Relaxed structures from a DFT study of these cases:
- Zn (P63/mmc)
- pseudomorphic Zn on Ir(111)

They can include metastable forms and reference structures, such as a clean host or a free molecule. Learned potentials proposed many of the starting structures, and made any amorphous part.

Whole layers (Ir8Zn), relaxed in r2SCAN+rVV10 with the first 2 atoms held:
9
Lattice="2.7111 0 0 1.3555 2.3478 0 0 0 37.5" pbc="T T F"
Ir 1.355 0.783 2
Ir 2.711 1.565 4.214
Ir 4.065 2.347 6.407
Ir 1.353 0.781 8.63
Ir 2.708 1.563 10.844
Ir 4.063 2.346 13.063
Ir 1.351 0.78 15.261
Ir 2.707 1.563 17.47
Zn 4.062 2.345 19.625

Whole layers (Ir8Zn), relaxed in r2SCAN+rVV10 with the first 2 atoms held:
9
Lattice="2.7111 0 0 1.3555 2.3478 0 0 0 37.5" pbc="T T F"
Ir 1.355 0.783 2
Ir 2.711 1.565 4.214
Ir 4.066 2.347 6.407
Ir 1.354 0.782 8.629
Ir 2.709 1.564 10.843
Ir 4.065 2.347 13.063
Ir 1.353 0.781 15.257
Ir 2.709 1.564 17.469
Zn 1.353 0.781 19.627

Whole layers (Ir8Zn), relaxed in PBEsol with the first 2 atoms held:
9
Lattice="2.7085 0 0 1.3542 2.3456 0 0 0 37.4648" pbc="T T F"
Ir 1.354 0.782 1.998
Ir 2.708 1.564 4.21
Ir 0.001 0.001 6.401
Ir 1.356 0.783 8.619
Ir 2.711 1.565 10.83
Ir 0.003 0.002 13.046
Ir 1.357 0.784 15.242
Ir 2.711 1.565 17.446
Zn 0.003 0.002 19.602

Whole layers (Ir8Zn), relaxed in rev-vdW-DF2 with the first 2 atoms held:
9
Lattice="2.7288 0 0 1.3644 2.3632 0 0 0 37.7456" pbc="T T F"
Ir 1.364 0.788 2.013
Ir 2.729 1.575 4.241
Ir 4.092 2.362 6.449
Ir 1.362 0.786 8.685
Ir 2.725 1.573 10.913
Ir 4.089 2.36 13.146
Ir 1.359 0.785 15.359
Ir 2.723 1.572 17.58
Zn 4.089 2.361 19.767

Whole layers (Ir8Zn), relaxed in RPBE with the first 2 atoms held:
9
Lattice="2.7481 0 0 1.374 2.3799 0 0 0 38.0126" pbc="T T F"
Ir 1.374 0.793 2.027
Ir 2.748 1.587 4.271
Ir 0.002 0.001 6.492
Ir 1.378 0.795 8.745
Ir 2.754 1.589 10.989
Ir 0.007 0.004 13.238
Ir 1.382 0.797 15.465
Ir 2.757 1.591 17.701
Zn 0.002 0.001 19.922

Whole layers (Ir8Zn2), relaxed in r2SCAN+rVV10 with the first 2 atoms held:
10
Lattice="2.7111 0 0 1.3555 2.3478 0 0 0 37.5" pbc="T T F"
Ir 1.355 0.783 2
Ir 2.711 1.565 4.214
Ir 4.065 2.347 6.407
Ir 1.352 0.781 8.63
Ir 2.707 1.563 10.843
Ir 4.061 2.345 13.059
Ir 1.35 0.779 15.264
Ir 2.705 1.562 17.47
Zn 4.06 2.344 19.605
Zn 1.348 0.778 21.923

Whole layers (Ir8Zn2), relaxed in r2SCAN+rVV10 with the first 2 atoms held:
10
Lattice="2.7111 0 0 1.3555 2.3478 0 0 0 37.5" pbc="T T F"
Ir 1.355 0.783 2
Ir 2.711 1.565 4.214
Ir 4.066 2.347 6.407
Ir 1.354 0.781 8.629
Ir 2.708 1.564 10.842
Ir 4.063 2.346 13.057
Ir 1.352 0.78 15.261
Ir 2.707 1.563 17.466
Zn 4.062 2.345 19.597
Zn 2.705 1.562 21.873

Whole layers (Ir8Zn2), relaxed in PBEsol with the first 2 atoms held:
10
Lattice="2.7085 0 0 1.3542 2.3456 0 0 0 37.4648" pbc="T T F"
Ir 1.354 0.782 1.998
Ir 2.708 1.564 4.21
Ir 4.062 2.345 6.402
Ir 1.353 0.781 8.621
Ir 2.707 1.563 10.833
Ir 4.061 2.345 13.046
Ir 1.352 0.781 15.249
Ir 2.706 1.563 17.45
Zn 4.061 2.345 19.588
Zn 2.709 1.564 21.867

Whole layers (Ir8Zn2), relaxed in rev-vdW-DF2 with the first 2 atoms held:
10
Lattice="2.7288 0 0 1.3644 2.3632 0 0 0 37.7456" pbc="T T F"
Ir 1.364 0.788 2.013
Ir 2.729 1.575 4.241
Ir 0.001 0 6.449
Ir 1.365 0.788 8.685
Ir 2.73 1.576 10.914
Ir 0.002 0.001 13.144
Ir 1.366 0.789 15.362
Ir 2.731 1.576 17.581
Zn 0.002 0.001 19.741
Zn 2.731 1.577 22.1

Whole layers (Ir8Zn2), relaxed in RPBE with the first 2 atoms held:
10
Lattice="2.7481 0 0 1.374 2.3799 0 0 0 38.0126" pbc="T T F"
Ir 1.374 0.793 2.027
Ir 2.748 1.587 4.271
Ir 0.002 0.001 6.493
Ir 1.378 0.796 8.745
Ir 2.753 1.59 10.99
Ir 0.006 0.004 13.236
Ir 1.381 0.798 15.469
Ir 2.755 1.591 17.702
Zn 0.006 0.003 19.895
Zn 2.751 1.588 22.339

Whole layers (Ir8Zn3), relaxed in r2SCAN+rVV10 with the first 2 atoms held:
11
Lattice="2.7111 0 0 1.3555 2.3478 0 0 0 37.5" pbc="T T F"
Ir 1.355 0.783 2
Ir 2.711 1.565 4.214
Ir 0.001 0 6.408
Ir 1.357 0.783 8.63
Ir 2.713 1.566 10.845
Ir 0.003 0.001 13.059
Ir 1.359 0.783 15.266
Ir 2.715 1.566 17.471
Zn 0.005 0 19.592
Zn 2.718 1.566 21.805
Zn 0.008 0 24.119

Whole layers (Ir8Zn3), relaxed in r2SCAN+rVV10 with the first 2 atoms held:
11
Lattice="2.7111 0 0 1.3555 2.3478 0 0 0 37.5" pbc="T T F"
Ir 1.355 0.783 2
Ir 2.711 1.565 4.214
Ir 1.355 2.347 6.409
Ir 1.354 0.781 8.632
Ir 2.709 1.563 10.847
Ir 4.064 2.345 13.062
Ir 1.352 0.779 15.268
Ir 2.707 1.562 17.474
Zn 4.059 2.342 19.596
Zn 2.701 1.558 21.818
Zn 1.343 0.774 24.154

Whole layers (Ir8Zn3), relaxed in PBEsol with the first 2 atoms held:
11
Lattice="2.7085 0 0 1.3542 2.3456 0 0 0 37.4648" pbc="T T F"
Ir 1.354 0.782 1.998
Ir 2.708 1.564 4.21
Ir 0.001 0 6.402
Ir 1.356 0.782 8.621
Ir 2.711 1.564 10.833
Ir 0.003 0.001 13.046
Ir 1.358 0.783 15.25
Ir 2.712 1.565 17.45
Zn 0.003 0.001 19.578
Zn 2.709 1.564 21.797
Zn 2.708 0.001 24.109

Whole layers (Ir8Zn3), relaxed in rev-vdW-DF2 with the first 2 atoms held:
11
Lattice="2.7288 0 0 1.3644 2.3632 0 0 0 37.7456" pbc="T T F"
Ir 1.364 0.788 2.013
Ir 2.729 1.575 4.241
Ir 0 0 6.449
Ir 1.365 0.788 8.686
Ir 2.729 1.575 10.914
Ir 0 0 13.143
Ir 1.365 0.788 15.363
Ir 2.729 1.576 17.582
Zn 0.001 0 19.731
Zn 2.73 1.576 22.014
Zn 0.001 0 24.42

Whole layers (Ir8Zn3), relaxed in RPBE with the first 2 atoms held:
11
Lattice="2.7481 0 0 1.374 2.3799 0 0 0 38.0126" pbc="T T F"
Ir 1.374 0.793 2.027
Ir 2.748 1.587 4.271
Ir 0 0 6.493
Ir 1.374 0.793 8.745
Ir 2.749 1.587 10.989
Ir 0 0 13.234
Ir 1.375 0.793 15.468
Ir 2.749 1.587 17.7
Zn 0.002 0 19.881
Zn 2.752 1.587 22.243
Zn 0.004 0.001 24.732

Whole layers (Ir8Zn), relaxed in r2SCAN+rVV10 with the first 2 atoms held:
9
Lattice="2.7111 0 0 1.3555 2.3478 0 0 0 37.5" pbc="T T F"
Ir 1.355 0.783 2
Ir 2.711 1.565 4.214
Ir 0 0 6.409
Ir 1.356 0.783 8.631
Ir 2.711 1.565 10.845
Ir 0 0 13.058
Ir 1.356 0.783 15.256
Zn 2.712 1.566 17.409
Ir 0.001 0 19.486

Whole layers (Ir8Zn), relaxed in r2SCAN+rVV10 with the first 2 atoms held:
9
Lattice="2.7111 0 0 1.3555 2.3478 0 0 0 37.5" pbc="T T F"
Ir 1.355 0.783 2
Ir 2.711 1.565 4.214
Ir 0 0 6.408
Ir 1.355 0.782 8.629
Ir 2.711 1.565 10.842
Ir 4.066 2.348 13.054
Ir 1.355 0.782 15.254
Zn 2.71 1.565 17.405
Ir 1.355 0.782 19.478

Whole layers (Ir8Zn), relaxed in PBEsol with the first 2 atoms held:
9
Lattice="2.7085 0 0 1.3542 2.3456 0 0 0 37.4648" pbc="T T F"
Ir 1.354 0.782 1.998
Ir 2.708 1.564 4.21
Ir 0 0 6.403
Ir 1.354 0.782 8.621
Ir 2.708 1.564 10.833
Ir 0 0 13.044
Ir 1.354 0.782 15.237
Zn 2.709 1.564 17.396
Ir 0 0 19.478

Whole layers (Ir8Zn), relaxed in rev-vdW-DF2 with the first 2 atoms held:
9
Lattice="2.7288 0 0 1.3644 2.3632 0 0 0 37.7456" pbc="T T F"
Ir 1.364 0.788 2.013
Ir 2.729 1.575 4.241
Ir 0 0 6.45
Ir 1.365 0.788 8.686
Ir 2.729 1.576 10.914
Ir 0 0 13.141
Ir 1.365 0.788 15.353
Zn 2.729 1.576 17.527
Ir 0.001 0 19.628

Whole layers (Ir8Zn), relaxed in RPBE with the first 2 atoms held:
9
Lattice="2.7481 0 0 1.374 2.3799 0 0 0 38.0126" pbc="T T F"
Ir 1.374 0.793 2.027
Ir 2.748 1.587 4.271
Ir 0 0 6.495
Ir 1.374 0.794 8.746
Ir 2.748 1.587 10.99
Ir 0 0.001 13.234
Ir 1.374 0.794 15.459
Zn 2.749 1.587 17.669
Ir 0 0.001 19.798
